Hexagonal MgHfZn4 from first principles

The starting structure is a guess, made by putting other elements into another crystal's structure, and relaxing or resizing it with learned potentials.

The geometry is from r2SCAN (our DFT code, 500 eV cutoff) under symmetry constraints. Values from PBEsol (our DFT code) follow a separate relaxation.

Computing times, on virtual CPUs of a shared AMD EPYC server
Method | k-points | One run
r2SCAN (our DFT code) | 11×11×7 | 46 s on 1 CPU
PBEsol (our DFT code) | 11×11×7 | 21 s on 1 CPU
rMS-RPBEl (VASP) | 11×11×7 | not given
r2SCAN+D3(BJ)-ATM (our DFT code) | 11×11×7 | 32 s on 1 CPU
HSE06 (our DFT code) | 9×9×6 | 41 s on 6 CPUs
One run is the wall time to compute the 6-atom cell from scratch, at fixed geometry with those k-points, plus any analysis of its bands, orbitals and charges, which differs between methods.

The plasma energy is the unscreened one, from the bands' slopes on the Fermi surface, which was sampled on a fine grid of its own, and not on the k-mesh. It is not the plasmon's energy, which is shifted by transitions between bands. Among metals that have been measured, Drude fits to optical data mostly come within 10% of such values for simple and noble metals. They are up to about 40% lower for transition metals and their compounds, and lower still for strongly correlated ones. The mean over directions is a root mean square. Spin-orbit coupling can matter with Hf: in tests on metals with 5d elements, it lowered the plasma energy by 5% typically and 17% at most. The resistivity is only the part that phonons cause in a perfect, ordered crystal, by the Boltzmann equation with harmonic phonons and no thermal expansion. In tests, half of 74 compounds measured 1.1 to 2 times r2SCAN's value, or 1.2 to 2.1 times PBEsol's, in part from their defects. A quarter measured more, carbides often several times as much, and a few about a third less than was computed. Spin-orbit coupling is left out, and can matter with Hf: in tests with Ta, W, Re, Ir and Pt, leaving it out put the resistivity 4 to 36% low. The mean over directions is the inverse of the mean conductivity, and is near a polycrystal's value.

data_MgHfZn4
_symmetry_space_group_name_H-M 'P6/mmm'
_symmetry_Int_Tables_number 191
_cell_length_a 4.303
_cell_length_b 4.303
_cell_length_c 6.19
_cell_angle_alpha 90
_cell_angle_beta 90
_cell_angle_gamma 120
loop_
_atom_site_label
_atom_site_fract_x
_atom_site_fract_y
_atom_site_fract_z
Mg1 0 0 0
Zn1 0.3333 0.6667 0.2678
Hf1 0 0 0.5

Method | Formation energy (eV/atom) | Volume per atom (Å³) | Resistivity from phonons at 300 K (mean over directions), in μΩ cm | Drude plasma energy (mean over directions), in eV
r2SCAN | −0.234 | 16.54 | 11.0 | 5.62
PBEsol | −0.217 | 16.27 | 11.0 | 5.52

It has no band gap in r2SCAN, and the states at the Fermi level are mainly Hf d and Zn p. It has none in HSE06 either.

At 0 K, r2SCAN finds no imaginary vibration in a supercell of 192 atoms.